Relaxed point defects in Ga3AlO6 (P-1)

Each is one defect in a periodic cell, named by the atoms that it adds and removes. Nearby atoms may have rearranged, and its site needn't be the most stable one. Unless it was free, the lattice is the bulk crystal's, which may come from another functional.

One O vacancy (Al10Ga30O59, charge +2), loosely relaxed in r2SCAN:
99
Lattice="4.5004 7.4543 5.6025 7.4972 -4.6652 5.5853 9.0047 -1.3901 -5.5928" pbc="T T T"
O 7.467 -0.99 -4.299
O 12.054 -2.578 -2.183
Ga 6.057 0.649 -1.734
Ga 9.053 0.74 -1.693
O 10.542 -0.322 -1.503
O 4.503 -0.259 -1.379
O 7.56 -0.326 -1.377
Ga 10.447 -2.234 -1.156
Al 13.533 -2.217 -1.093
Ga 12.008 3.837 -1.057
Al 7.498 -2.163 -1.034
Ga 12.002 0.226 -0.554
O 13.502 -3.992 -0.383
O 6.056 1.986 -0.399
O 9.083 2.042 -0.349
O 11.979 2.031 -0.232
O 6.033 -1.975 0.303
O 8.978 -2.032 0.308
O 14.962 -2.033 0.294
O 12.029 -1.881 0.277
O 13.549 4.099 0.343
O 10.472 4.032 0.359
Al 4.695 2.121 0.815
Ga 11.98 -3.875 0.994
Al 14.943 -3.831 0.957
Ga 7.578 2.179 1.065
Al 10.529 2.249 1.05
Ga 13.509 2.267 1.115
O 10.617 0.283 1.229
O 13.409 0.255 1.283
O 4.478 0.401 1.34
O 7.553 0.293 1.378
O 1.514 0.358 1.398
Ga 3.015 -0.691 1.645
Ga 9.057 -0.725 1.636
Ga 15.008 -0.693 1.6
Ga 5.995 -0.649 1.605
Ga 10.512 5.379 1.639
Ga 13.461 5.442 1.63
Ga 12.002 -0.849 1.863
O 7.566 -3.489 2.135
O 16.418 -3.507 2.098
O 10.452 -3.43 2.138
O 13.515 -3.424 2.114
O 5.95 2.507 2.109
O 9.105 2.494 2.19
O 15.066 2.505 2.185
O 11.946 2.555 2.213
O 5.936 -1.164 3.355
O 17.96 -1.179 3.413
O 15.082 -1.111 3.396
O 4.569 4.906 3.448
O 7.43 4.922 3.429
O 13.405 4.906 3.378
O 10.554 4.962 3.424
O 9.106 -1.115 3.45
O 11.944 -1.214 3.591
Ga 7.492 -4.022 3.874
Ga 10.488 -3.932 3.919
Ga 5.924 2.142 3.912
Ga 17.987 2.103 3.921
Ga 15.025 2.041 3.957
Ga 9.007 2.061 3.972
Ga 11.981 2.114 3.984
O 4.489 1.014 4.178
O 7.455 1.114 4.19
O 13.484 1.069 4.201
O 19.484 1.073 4.189
O 10.515 1.037 4.293
O 16.527 1.04 4.283
Ga 7.467 -0.766 4.451
Ga 8.991 5.278 4.528
Ga 13.582 -0.791 4.56
Al 16.541 -0.797 4.576
Al 6.008 5.278 4.605
Al 10.493 -0.764 4.693
O 7.405 -2.646 5.16
O 14.965 3.406 5.249
O 12.036 3.469 5.242
O 6.012 3.444 5.252
O 8.959 3.416 5.25
O 10.527 -2.64 5.364
O 15.057 -0.618 5.933
O 7.452 5.426 5.95
O 9.063 -0.644 5.988
O 11.915 -0.709 6.059
Ga 8.813 -2.524 6.454
Al 7.49 3.588 6.583
Ga 10.496 3.616 6.635
Al 13.486 3.61 6.579
O 7.482 1.745 6.891
O 13.497 1.765 6.904
O 10.51 1.714 6.963
O 16.493 1.722 6.99
Ga 14.979 0.726 7.249
Ga 12.022 0.722 7.267
Ga 8.977 0.752 7.26
O 8.931 3.932 7.736
O 13.513 2.47 9.855

One O vacancy (Al10Ga30O59), loosely relaxed in r2SCAN:
99
Lattice="4.5004 7.4543 5.6025 7.4972 -4.6652 5.5853 9.0047 -1.3901 -5.5928" pbc="T T T"
O 7.489 -1.051 -4.278
O 8.926 -2.513 -2.187
O 12.05 -2.535 -2.167
Ga 8.937 0.716 -1.651
Ga 5.913 0.676 -1.646
Ga 11.995 0.678 -1.643
O 4.362 -0.278 -1.38
O 10.462 -0.297 -1.413
O 13.48 -0.361 -1.313
O 7.448 -0.327 -1.325
Ga 10.488 -2.187 -1.063
Al 7.491 -2.166 -1.012
Al 13.497 -2.197 -1.002
Ga 12.019 3.896 -1.046
O 13.541 -4.012 -0.359
O 5.957 2.012 -0.331
O 11.986 2.022 -0.335
O 9.045 2.056 -0.347
O 6.021 -1.99 0.331
O 8.955 -2.024 0.332
O 12.03 -2.001 0.329
O 13.599 4.052 0.331
O 14.954 -2.045 0.352
O 10.484 4.019 0.361
Al 14.991 -3.876 0.988
Al 4.481 2.184 0.993
Al 10.497 2.194 1.007
Ga 11.991 -3.856 1.067
Ga 7.504 2.201 1.058
Ga 13.504 2.171 1.086
O 1.516 0.285 1.281
O 4.489 0.346 1.326
O 10.5 0.356 1.31
O 7.517 0.312 1.388
O 13.515 0.292 1.4
Ga 3.019 -0.714 1.646
Ga 13.493 5.401 1.646
Ga 5.99 -0.664 1.651
Ga 9.026 -0.702 1.651
Ga 11.984 -0.679 1.652
Ga 15.025 -0.723 1.658
Ga 10.514 5.356 1.665
O 10.429 -3.511 2.139
O 16.431 -3.523 2.149
O 7.565 -3.506 2.157
O 13.553 -3.525 2.168
O 3.059 2.539 2.18
O 5.931 2.531 2.165
O 9.065 2.547 2.18
O 11.944 2.548 2.161
O 15.076 2.52 2.171
O 5.923 -1.124 3.42
O 9.076 -1.13 3.431
O 11.95 -1.123 3.424
O 15.084 -1.128 3.449
O 17.967 -1.128 3.43
O 10.54 4.936 3.449
O 7.388 4.983 3.442
O 4.612 4.976 3.455
Ga 7.768 -4.052 3.947
Ga 10.236 -4.007 3.95
Ga 5.975 2.018 3.927
Ga 12.003 2.108 3.95
Ga 9.024 2.061 3.953
Ga 15.066 2.066 3.951
Ga 18.088 2.097 3.951
O 7.505 1.064 4.21
O 13.52 1.103 4.22
O 10.526 1.051 4.272
O 16.574 1.058 4.273
Ga 7.497 -0.834 4.528
Ga 13.503 -0.794 4.536
Ga 8.981 5.287 4.548
Al 10.515 -0.801 4.587
Al 16.528 -0.78 4.592
Al 6.007 5.07 4.641
O 10.543 -2.607 5.243
O 14.96 3.409 5.248
O 12.033 3.461 5.233
O 7.454 -2.656 5.256
O 6.041 3.349 5.253
O 8.943 3.411 5.253
O 9.042 -0.604 5.928
O 15.046 -0.599 5.938
O 7.419 5.393 5.94
O 11.97 -0.644 5.952
Ga 8.999 -2.459 6.632
Al 7.513 3.546 6.621
Al 13.49 3.608 6.592
Ga 10.519 3.605 6.673
O 7.496 1.723 6.927
O 13.485 1.768 6.93
O 10.509 1.705 6.977
O 16.506 1.701 6.981
Ga 8.994 0.713 7.245
Ga 12.019 0.701 7.236
Ga 14.974 0.743 7.237
O 8.945 3.931 7.758
O 10.623 2.505 9.799

One O vacancy (Al10Ga30O59, charge +1, atomic moments summing to 0.6 μB), relaxed in r2SCAN:
99
Lattice="4.5004 7.4543 5.6025 7.4972 -4.6652 5.5853 9.0047 -1.3901 -5.5928" pbc="T T T"
O 7.494 -1.041 -4.281
O 8.948 -2.531 -2.168
O 12.06 -2.539 -2.156
Ga 6.036 0.635 -1.694
Ga 8.995 0.725 -1.659
Ga 12.011 0.728 -1.687
O 4.49 -0.283 -1.353
O 10.505 -0.285 -1.399
O 7.532 -0.348 -1.328
O 13.494 -0.324 -1.34
Ga 10.5 -2.182 -1.051
Al 7.514 -2.18 -1.004
Al 13.493 -2.173 -1.009
Ga 12.005 3.871 -1.029
O 13.532 -4.004 -0.365
O 6.02 1.993 -0.394
O 9.052 2.048 -0.342
O 11.973 2.014 -0.312
O 6.033 -1.984 0.334
O 12.038 -1.997 0.339
O 14.966 -2.038 0.332
O 13.554 4.069 0.349
O 8.97 -2.039 0.353
O 10.468 4.014 0.357
Al 4.663 2.129 0.841
Ga 11.991 -3.86 1.041
Al 14.958 -3.872 0.975
Al 10.507 2.181 1.014
Ga 7.558 2.197 1.068
Ga 13.513 2.191 1.066
O 10.489 0.343 1.349
O 1.523 0.337 1.416
O 7.519 0.306 1.4
O 13.516 0.298 1.408
O 4.47 0.391 1.358
Ga 5.983 -0.66 1.646
Ga 15.032 -0.709 1.643
Ga 3.017 -0.723 1.659
Ga 9.021 -0.723 1.676
Ga 11.985 -0.675 1.667
Ga 10.523 5.348 1.657
Ga 13.487 5.394 1.669
O 13.555 -3.508 2.147
O 16.418 -3.525 2.13
O 5.936 2.512 2.131
O 7.561 -3.5 2.153
O 10.431 -3.503 2.163
O 9.085 2.549 2.189
O 11.944 2.543 2.164
O 15.07 2.539 2.175
O 17.958 -1.173 3.422
O 5.915 -1.132 3.41
O 15.095 -1.147 3.425
O 4.558 4.891 3.446
O 7.433 4.926 3.428
O 10.568 4.939 3.447
O 9.071 -1.15 3.477
O 11.936 -1.149 3.456
Ga 7.498 -4.01 3.902
Ga 10.474 -3.954 3.939
Ga 5.975 2.112 3.935
Ga 11.982 2.114 3.947
Ga 15.019 2.068 3.946
Ga 17.978 2.114 3.937
Ga 9.022 2.072 3.957
O 7.489 1.097 4.207
O 13.487 1.093 4.228
O 19.483 1.088 4.195
O 10.514 1.048 4.3
O 16.515 1.043 4.271
Ga 7.465 -0.786 4.509
Ga 13.536 -0.791 4.499
Ga 8.995 5.264 4.537
Al 10.512 -0.776 4.625
Al 16.524 -0.792 4.59
Al 6.008 5.266 4.603
O 7.428 -2.662 5.214
O 6.04 3.442 5.243
O 12.036 3.455 5.244
O 10.545 -2.639 5.338
O 8.961 3.41 5.258
O 14.962 3.402 5.265
O 15.034 -0.614 5.928
O 11.933 -0.702 6.008
O 9.073 -0.645 5.989
O 7.461 5.415 5.952
Ga 8.871 -2.51 6.528
Al 7.493 3.582 6.596
Ga 10.5 3.604 6.645
Al 13.493 3.59 6.594
O 7.498 1.742 6.907
O 13.491 1.752 6.924
O 10.519 1.709 6.978
O 16.513 1.707 6.993
Ga 14.987 0.727 7.239
Ga 8.991 0.743 7.262
Ga 12.024 0.698 7.254
O 8.934 3.939 7.746
O 13.499 2.451 9.88

One interstitial Li atom (Al10Ga30LiO60, charge +1), loosely relaxed in r2SCAN:
101
Lattice="4.5004 7.4543 5.6025 7.4972 -4.6652 5.5853 9.0047 -1.3901 -5.5928" pbc="T T T"
O 7.503 -1.054 -4.284
O 12.087 -2.516 -2.157
Ga 6.012 0.672 -1.651
Ga 8.976 0.698 -1.649
Ga 12.034 0.478 -1.538
O 10.451 -0.357 -1.357
O 4.479 -0.301 -1.417
O 7.503 -0.353 -1.328
O 13.592 -0.394 -1.283
Ga 10.493 -2.236 -1.066
Al 7.502 -2.186 -1.008
Al 13.541 -2.217 -0.996
Ga 11.993 4.029 -0.918
O 13.544 -4.006 -0.351
O 11.961 2.01 -0.422
O 9.062 2.061 -0.377
O 5.968 2.008 -0.336
O 6.038 -1.994 0.316
O 8.961 -2.045 0.345
O 12.053 -1.998 0.336
O 10.468 4.034 0.342
O 13.529 4.078 0.321
O 14.992 -2.059 0.357
Al 15.008 -3.876 1.006
Al 4.518 2.145 1.001
Al 10.491 2.179 0.978
Ga 13.5 2.194 1.031
Ga 12.013 -3.854 1.057
Ga 7.512 2.198 1.054
O 4.519 0.315 1.296
O 10.497 0.347 1.314
O 1.516 0.273 1.372
O 7.53 0.308 1.39
O 13.484 0.31 1.382
Ga 3.036 -0.719 1.642
Ga 14.984 -0.713 1.641
Ga 6.012 -0.684 1.652
Ga 9.028 -0.718 1.662
Ga 11.973 -0.691 1.675
Ga 10.523 5.367 1.674
Ga 13.496 5.386 1.675
O 7.564 -3.504 2.14
O 10.445 -3.477 2.143
O 11.933 2.548 2.113
O 13.577 -3.517 2.165
O 16.458 -3.542 2.156
O 3.078 2.356 2.232
O 5.941 2.52 2.159
O 9.074 2.549 2.151
O 15.04 2.577 2.157
Li 2.991 3.997 2.854
O 5.964 -1.179 3.419
O 11.941 -1.15 3.448
O 15.074 -1.141 3.421
O 17.99 -1.087 3.37
O 7.418 4.918 3.404
O 10.557 4.905 3.442
O 13.427 4.891 3.428
O 4.493 4.973 3.388
O 9.081 -1.143 3.456
Ga 7.523 -3.943 3.914
Ga 10.477 -3.936 3.923
Ga 6.018 2.099 3.939
Ga 9.037 2.08 3.922
Ga 11.99 2.127 3.905
Ga 15.009 2.064 3.923
Ga 17.958 2.155 3.916
O 7.522 1.088 4.222
O 13.482 1.089 4.203
O 16.514 1.051 4.236
O 10.527 1.056 4.264
Ga 7.509 -0.801 4.539
Ga 13.507 -0.804 4.532
Ga 8.981 5.268 4.527
Al 10.516 -0.781 4.614
Al 16.512 -0.783 4.561
Al 5.992 5.287 4.558
O 8.941 3.409 5.239
O 12.041 3.444 5.232
O 14.976 3.397 5.246
O 6 3.467 5.209
O 7.483 -2.652 5.259
O 10.542 -2.618 5.26
O 15.042 -0.608 5.913
O 7.443 5.42 5.921
O 9.075 -0.601 5.986
O 11.941 -0.648 5.997
Ga 8.998 -2.511 6.635
Al 7.462 3.623 6.57
Ga 10.494 3.633 6.632
Al 13.506 3.616 6.585
O 10.498 1.749 6.945
O 7.414 1.792 6.888
O 13.544 1.79 6.893
O 16.521 1.708 6.963
Ga 15.007 0.722 7.224
Ga 8.924 0.849 7.171
Ga 12.055 0.813 7.166
O 8.909 3.959 7.723
O 13.496 2.454 9.828
O 10.479 2.564 9.775

One interstitial H atom (Al10Ga30HO60, charge +1), relaxed in r2SCAN:
101
Lattice="4.5004 7.4543 5.6025 7.4972 -4.6652 5.5853 9.0047 -1.3901 -5.5928" pbc="T T T"
O 7.495 -1.058 -4.277
O 8.945 -2.541 -2.168
O 12.061 -2.551 -2.143
Ga 6.028 0.67 -1.651
Ga 8.984 0.711 -1.643
Ga 12.022 0.664 -1.636
O 10.492 -0.327 -1.466
O 4.481 -0.286 -1.389
O 7.516 -0.351 -1.32
O 13.511 -0.365 -1.317
Ga 11.993 3.873 -1.056
Al 7.501 -2.181 -1.005
Ga 10.497 -2.197 -1.037
Al 13.516 -2.195 -0.992
O 13.537 -4.018 -0.357
O 5.957 1.996 -0.33
O 9.044 2.045 -0.349
O 11.969 2.005 -0.34
H 1.509 -0.024 -0.08
O 6.03 -1.999 0.329
O 8.964 -2.044 0.341
O 12.035 -2.009 0.336
O 10.469 4.014 0.347
O 13.552 4.052 0.331
O 14.967 -2.055 0.354
Ga 12.009 -3.876 1.036
Al 14.99 -3.882 1
Al 4.498 2.18 1.009
Al 10.491 2.187 1
Ga 7.504 2.195 1.06
Ga 13.498 2.179 1.057
O 1.517 0.236 1.208
O 4.488 0.336 1.332
O 10.491 0.34 1.299
O 7.516 0.305 1.394
O 13.505 0.296 1.399
Ga 3.059 -0.764 1.683
Ga 5.994 -0.675 1.654
Ga 9.02 -0.715 1.659
Ga 11.979 -0.682 1.658
Ga 15.014 -0.718 1.658
Ga 10.512 5.343 1.656
Ga 13.455 5.346 1.679
O 16.442 -3.552 2.147
O 10.422 -3.516 2.123
O 11.935 2.547 2.149
O 13.561 -3.531 2.162
O 3.063 2.513 2.178
O 5.932 2.535 2.162
O 9.064 2.546 2.169
O 15.057 2.542 2.164
O 5.941 -1.165 3.424
O 9.068 -1.163 3.444
O 11.925 -1.17 3.426
O 15.063 -1.159 3.438
O 17.938 -1.144 3.416
O 10.56 4.927 3.444
O 4.571 4.962 3.442
O 7.417 4.964 3.427
Ga 7.445 -3.92 3.894
Ga 10.541 -3.865 3.887
Ga 5.982 2.069 3.936
Ga 9.017 2.07 3.936
Ga 11.981 2.108 3.932
Ga 15.007 2.059 3.932
Ga 17.962 2.107 3.934
O 7.498 1.081 4.204
O 13.48 1.085 4.218
O 19.483 1.105 4.195
O 10.51 1.047 4.26
O 16.501 1.041 4.264
Ga 7.497 -0.796 4.542
Ga 13.493 -0.811 4.532
Ga 8.991 5.271 4.533
Al 10.506 -0.778 4.599
Al 16.506 -0.795 4.586
Al 6 5.189 4.592
O 10.529 -2.613 5.25
O 6.029 3.414 5.234
O 8.947 3.405 5.248
O 12.034 3.445 5.235
O 7.466 -2.66 5.259
O 14.955 3.39 5.253
O 11.956 -0.653 5.946
O 9.039 -0.595 5.934
O 15.033 -0.615 5.926
O 7.443 5.401 5.94
Al 7.483 3.567 6.592
Ga 10.488 3.594 6.631
Al 13.486 3.579 6.568
Ga 9.006 -2.421 6.669
O 7.476 1.74 6.914
O 10.505 1.711 6.971
O 16.505 1.697 6.978
O 13.482 1.761 6.95
Ga 8.978 0.742 7.247
Ga 12.009 0.692 7.231
Ga 14.976 0.723 7.226
O 8.922 3.942 7.741
O 12.065 3.942 7.745
O 13.506 2.536 10.022

One interstitial H atom (Al10Ga30HO60, charge -1), loosely relaxed in r2SCAN:
101
Lattice="4.5004 7.4543 5.6025 7.4972 -4.6652 5.5853 9.0047 -1.3901 -5.5928" pbc="T T T"
O 7.441 -1.043 -4.283
O 10.482 -1.082 -4.206
O 8.931 -2.516 -2.178
O 12.068 -2.529 -2.168
Ga 6.017 0.686 -1.678
Ga 8.988 0.711 -1.67
Ga 12.021 0.703 -1.656
O 4.496 -0.285 -1.414
O 7.508 -0.337 -1.352
O 10.5 -0.292 -1.406
O 13.494 -0.338 -1.3
Ga 10.503 -2.177 -1.082
Al 7.494 -2.167 -1.023
Al 13.5 -2.174 -1.009
Ga 11.995 3.88 -1.023
O 13.529 -4.006 -0.374
O 5.963 1.997 -0.355
O 9.072 2.026 -0.361
O 11.967 2.001 -0.313
O 6.03 -1.987 0.327
O 8.966 -2.013 0.323
O 12.048 -2.002 0.317
O 14.962 -2.045 0.338
O 10.476 4.013 0.363
O 13.55 4.055 0.389
Ga 11.975 -3.88 1.037
Al 14.976 -3.874 0.974
Al 4.473 2.162 0.972
Ga 7.513 2.191 1.039
Al 10.507 2.179 1.008
Ga 13.517 2.196 1.079
O 4.449 0.318 1.264
O 7.533 0.289 1.347
O 10.512 0.342 1.32
O 13.539 0.303 1.394
Ga 2.982 -0.712 1.646
Ga 12.01 -0.681 1.634
Ga 15.056 -0.709 1.641
Ga 5.977 -0.636 1.636
Ga 9.035 -0.704 1.652
Ga 10.438 5.371 1.652
Ga 13.444 5.409 1.658
H 6.019 4.374 1.87
O 13.545 -3.527 2.135
O 16.42 -3.533 2.129
O 10.442 -3.416 2.143
O 5.924 2.312 2.143
O 7.546 -3.416 2.171
O 3.058 2.523 2.159
O 9.068 2.524 2.167
O 11.945 2.522 2.176
O 15.082 2.508 2.191
O 15.075 -1.17 3.41
O 5.924 -1.101 3.411
O 9.063 -1.129 3.435
O 11.947 -1.148 3.398
O 17.951 -1.15 3.417
O 10.562 4.935 3.431
O 4.525 4.937 3.526
O 7.491 4.955 3.509
Ga 7.513 -3.995 3.91
Ga 10.476 -3.963 3.896
Ga 9.018 2.075 3.943
Ga 17.989 2.111 3.932
Ga 5.979 2.079 3.951
Ga 11.989 2.104 3.968
Ga 15.023 2.06 3.971
O 7.5 1.09 4.226
O 13.496 1.085 4.235
O 19.491 1.107 4.216
O 10.509 1.049 4.266
O 16.527 1.042 4.258
Ga 7.493 -0.8 4.528
Ga 13.501 -0.813 4.531
Al 10.512 -0.797 4.578
Al 16.518 -0.805 4.573
Al 6.013 5.261 4.616
Ga 9.014 5.279 4.565
O 7.444 -2.662 5.234
O 10.504 -2.641 5.215
O 14.973 3.437 5.233
O 12.022 3.483 5.226
O 6.045 3.421 5.251
O 8.984 3.388 5.273
O 15.111 -0.646 5.847
O 11.899 -0.692 5.876
O 9.032 -0.615 5.928
O 7.449 5.389 5.985
Ga 8.994 -2.473 6.626
Al 7.506 3.568 6.603
Ga 10.526 3.569 6.649
Al 13.488 3.674 6.593
O 7.535 1.729 6.919
O 13.486 1.937 6.906
O 10.61 1.67 7
O 16.403 1.678 6.973
Ga 9.059 0.725 7.24
Ga 12.177 0.624 7.265
Ga 14.826 0.661 7.257
O 8.955 3.921 7.744
O 13.504 2.443 9.862

One interstitial Cu atom (Al10CuGa30O60, charge +1), loosely relaxed in r2SCAN:
101
Lattice="4.5004 7.4543 5.6025 7.4972 -4.6652 5.5853 9.0047 -1.3901 -5.5928" pbc="T T T"
O 7.49 -1.032 -4.281
O 12.06 -2.55 -2.158
Ga 6.021 0.693 -1.684
Ga 8.987 0.715 -1.675
Ga 12.017 0.668 -1.661
O 10.488 -0.301 -1.409
O 4.49 -0.247 -1.384
O 13.508 -0.354 -1.328
O 7.508 -0.332 -1.339
Ga 10.488 -2.188 -1.075
Ga 11.986 3.872 -1.052
Al 7.503 -2.165 -1.019
Al 13.505 -2.189 -1.006
O 13.535 -4.003 -0.364
O 5.965 2.001 -0.349
O 9.024 2.038 -0.341
O 11.967 2.006 -0.344
O 6.026 -1.996 0.332
O 8.956 -2.035 0.332
O 12.035 -1.995 0.319
O 14.958 -2.047 0.344
O 13.529 4.063 0.339
O 10.433 3.995 0.388
Ga 7.467 2.087 0.949
Al 14.988 -3.862 0.985
Ga 12.002 -3.816 1.038
Al 10.535 2.144 0.979
Al 4.489 2.171 1.003
Ga 13.509 2.198 1.048
O 4.488 0.338 1.328
O 10.519 0.316 1.285
O 1.508 0.305 1.398
O 7.502 0.251 1.376
O 13.529 0.313 1.379
Ga 12.012 -0.678 1.645
Ga 15.025 -0.718 1.647
Ga 10.515 5.38 1.644
Ga 3.01 -0.712 1.66
Ga 5.971 -0.693 1.671
Ga 9.037 -0.713 1.651
Ga 13.482 5.401 1.655
O 10.407 -3.537 2.131
O 13.564 -3.491 2.147
O 16.436 -3.502 2.136
O 5.96 2.495 2.146
O 11.943 2.532 2.148
O 15.068 2.561 2.141
O 7.536 -3.479 2.161
O 9.116 2.272 2.217
O 3.069 2.545 2.168
Cu 8.23 3.726 2.796
O 5.925 -1.173 3.426
O 11.953 -1.182 3.408
O 15.069 -1.152 3.433
O 17.925 -1.157 3.441
O 9.081 -1.126 3.441
O 4.547 4.93 3.439
O 13.424 4.915 3.419
O 10.535 4.968 3.44
O 7.371 5.197 3.369
Ga 7.475 -3.98 3.924
Ga 10.451 -3.951 3.92
Ga 5.976 2.08 3.943
Ga 12.018 2.128 3.934
Ga 15.026 2.094 3.907
Ga 17.97 2.124 3.934
Ga 9.058 1.875 4.118
O 7.463 1.037 4.24
O 13.514 1.097 4.196
O 19.465 1.092 4.198
O 10.608 0.993 4.312
O 16.503 1.052 4.262
Ga 7.486 -0.844 4.535
Ga 13.494 -0.797 4.513
Al 10.536 -0.836 4.594
Al 16.499 -0.785 4.59
Al 5.955 5.318 4.609
Ga 9.025 5.368 4.629
O 10.534 -2.627 5.238
O 8.953 3.392 5.249
O 14.945 3.402 5.247
O 6.058 3.466 5.198
O 12.005 3.471 5.225
O 7.452 -2.665 5.252
O 11.985 -0.677 5.947
O 9.044 -0.609 5.927
O 15.034 -0.596 5.918
O 7.469 5.42 5.928
Ga 9.002 -2.474 6.643
Al 7.49 3.582 6.583
Al 13.453 3.628 6.578
Ga 10.495 3.591 6.657
O 7.488 1.743 6.908
O 13.379 1.8 6.858
O 16.525 1.756 6.932
Ga 14.93 0.919 7.05
O 10.472 1.697 6.971
Ga 11.968 0.667 7.239
Ga 8.962 0.7 7.268
O 8.922 3.945 7.739
O 13.466 2.48 9.893

One interstitial Cu atom (Al10CuGa30O60, charge +3, atomic moments summing to 1.9 μB), loosely relaxed in r2SCAN:
101
Lattice="4.5004 7.4543 5.6025 7.4972 -4.6652 5.5853 9.0047 -1.3901 -5.5928" pbc="T T T"
O 7.481 -1.038 -4.287
O 12.114 -2.457 -2.13
Ga 8.968 0.684 -1.692
Ga 11.994 0.714 -1.686
Ga 5.994 0.618 -1.648
O 4.44 -0.321 -1.39
O 10.498 -0.295 -1.407
O 7.503 -0.368 -1.315
Al 7.493 -2.216 -1.079
Ga 10.5 -2.179 -1.074
Ga 12.003 3.835 -1.004
Al 13.46 -2.188 -0.896
O 13.552 -4.012 -0.363
O 5.965 1.999 -0.37
O 9.013 2.016 -0.38
O 11.977 1.994 -0.323
O 6.016 -2.151 0.179
O 12.058 -1.967 0.346
O 8.92 -2.028 0.355
O 14.949 -2.005 0.357
O 10.441 3.992 0.357
O 13.523 4.106 0.356
Al 4.431 2.196 0.88
Ga 7.532 2.171 0.889
Al 14.969 -3.872 1.014
Al 10.497 2.181 0.992
Ga 11.985 -3.854 1.074
Ga 13.517 2.257 1.164
O 13.523 0.344 1.343
O 4.582 0.383 1.334
O 10.498 0.355 1.3
O 1.548 0.296 1.356
O 7.338 0.087 1.46
Ga 10.502 5.36 1.623
Ga 3.102 -0.664 1.675
Ga 9.058 -0.683 1.662
Ga 12.007 -0.635 1.654
Ga 15.034 -0.64 1.657
Ga 13.496 5.438 1.67
Ga 6.461 -1.659 1.824
O 10.395 -3.453 2.141
O 16.429 -3.523 2.126
O 8.993 2.427 2.108
O 5.945 2.491 2.08
O 3.066 2.559 2.132
O 13.539 -3.523 2.173
O 7.434 -3.317 2.17
O 11.913 2.54 2.171
O 15.103 2.595 2.254
Cu 5.901 0.653 2.693
O 11.916 -1.089 3.421
O 15.077 -1.119 3.426
O 7.365 4.811 3.45
O 10.535 4.876 3.389
O 13.447 4.913 3.425
O 17.956 -1.191 3.455
O 5.92 -1.102 3.473
O 8.998 -1.045 3.465
O 4.674 4.685 3.493
Ga 10.466 -3.934 3.899
Ga 8.92 2.024 3.881
Ga 11.97 2.061 3.934
Ga 18.013 2.092 3.933
Ga 5.878 2.748 3.907
Ga 7.484 -3.964 3.958
Ga 15.036 2.069 4.001
O 4.63 1.186 4.141
O 7.256 1.201 4.101
O 13.499 1.098 4.221
O 10.449 1.085 4.312
O 16.545 1.05 4.272
Ga 13.503 -0.79 4.502
Ga 8.976 5.236 4.506
Al 10.49 -0.752 4.581
Al 16.512 -0.783 4.583
Ga 7.519 -0.725 4.696
Al 6.026 5.382 4.731
O 7.436 -2.63 5.243
O 10.512 -2.597 5.198
O 8.899 3.337 5.22
O 12.058 3.388 5.254
O 14.971 3.43 5.28
O 6.06 3.577 5.448
O 11.969 -0.651 5.931
O 9.02 -0.586 5.947
O 15.021 -0.597 5.928
O 7.515 5.464 5.97
Ga 10.445 3.363 6.433
Ga 8.992 -2.485 6.644
Al 13.505 3.606 6.563
Al 7.518 3.631 6.672
O 7.534 1.77 6.924
O 16.473 1.709 7.002
O 13.452 1.785 7.001
O 10.548 1.624 7.073
Ga 12.055 0.609 7.3
Ga 8.981 0.695 7.305
Ga 14.958 0.726 7.259
O 9.05 3.988 7.731
O 10.513 2.434 9.761
O 13.477 2.465 9.805

One interstitial Cu atom (Al10CuGa30O60, charge -1), loosely relaxed in r2SCAN:
101
Lattice="4.5004 7.4543 5.6025 7.4972 -4.6652 5.5853 9.0047 -1.3901 -5.5928" pbc="T T T"
O 7.477 -1.022 -4.268
O 10.49 -1.086 -4.2
O 12.041 -2.566 -2.155
Ga 5.917 0.663 -1.76
Ga 9.052 0.74 -1.764
Ga 12.016 0.678 -1.647
O 7.499 -0.383 -1.424
O 4.428 -0.339 -1.428
O 10.495 -0.329 -1.422
O 13.479 -0.383 -1.295
Ga 10.471 -2.211 -1.082
Al 7.487 -2.218 -1.019
Al 13.47 -2.204 -0.985
Ga 12 3.874 -1.044
O 5.739 2.001 -0.422
O 9.238 2.077 -0.432
O 13.505 -4.016 -0.349
O 12.002 2.002 -0.326
Cu 7.508 0.977 0.045
O 8.944 -2.052 0.323
O 6.021 -2.007 0.311
O 12.003 -1.988 0.325
O 14.943 -2.042 0.345
O 13.538 4.068 0.344
O 10.483 4.033 0.361
Al 14.974 -3.864 0.953
Ga 11.973 -3.827 1.026
Al 4.453 2.163 1.01
Al 10.521 2.18 0.991
Ga 13.514 2.205 1.076
O 10.467 0.346 1.335
O 4.475 0.327 1.351
O 13.525 0.305 1.405
Ga 7.498 2.629 1.519
Ga 11.983 -0.652 1.647
Ga 5.924 -0.769 1.709
Ga 9.063 -0.812 1.719
Ga 2.987 -0.723 1.659
Ga 15.015 -0.739 1.68
Ga 10.514 5.355 1.662
Ga 13.462 5.392 1.653
O 7.505 0.129 1.766
O 10.401 -3.51 2.14
O 13.545 -3.463 2.109
O 16.422 -3.479 2.08
O 7.542 -3.487 2.155
O 3.03 2.533 2.175
O 11.948 2.531 2.156
O 15.063 2.565 2.194
O 5.796 2.609 2.277
O 9.193 2.634 2.293
O 11.906 -1.135 3.411
O 17.957 -1.114 3.41
O 7.406 4.882 3.398
O 10.55 4.915 3.443
O 13.411 4.887 3.415
O 5.87 -1.225 3.476
O 9.097 -1.23 3.5
O 15.071 -1.155 3.474
O 4.555 4.932 3.458
Ga 7.5 -3.996 3.917
Ga 10.446 -3.93 3.933
Ga 11.976 2.092 3.937
Ga 17.973 2.119 3.938
Ga 9.033 2.026 4.033
Ga 15.006 2.048 3.951
Ga 5.944 2.066 4.041
O 13.478 1.072 4.21
O 19.479 1.103 4.204
O 10.524 1.015 4.303
O 16.513 1.047 4.282
O 7.478 1.083 4.27
Ga 7.478 -0.826 4.51
Ga 13.474 -0.827 4.535
Ga 8.972 5.235 4.528
Al 10.509 -0.81 4.622
Al 16.533 -0.788 4.59
Al 5.992 5.266 4.602
O 7.437 -2.676 5.237
O 12.019 3.436 5.237
O 10.501 -2.634 5.267
O 6.031 3.449 5.279
O 8.94 3.396 5.291
O 14.935 3.387 5.262
O 9.029 -0.601 5.93
O 7.442 5.407 5.939
O 11.936 -0.655 5.962
O 15.047 -0.5 5.96
Ga 8.989 -2.47 6.614
Al 7.477 3.588 6.62
Al 13.459 3.597 6.582
Ga 10.486 3.594 6.654
O 7.464 1.754 6.948
O 13.427 1.785 6.921
O 10.492 1.714 6.986
O 16.528 1.755 7
Ga 8.964 0.727 7.236
Ga 11.984 0.674 7.26
Ga 14.963 0.875 7.255
O 8.92 3.959 7.753
O 13.493 2.435 9.855
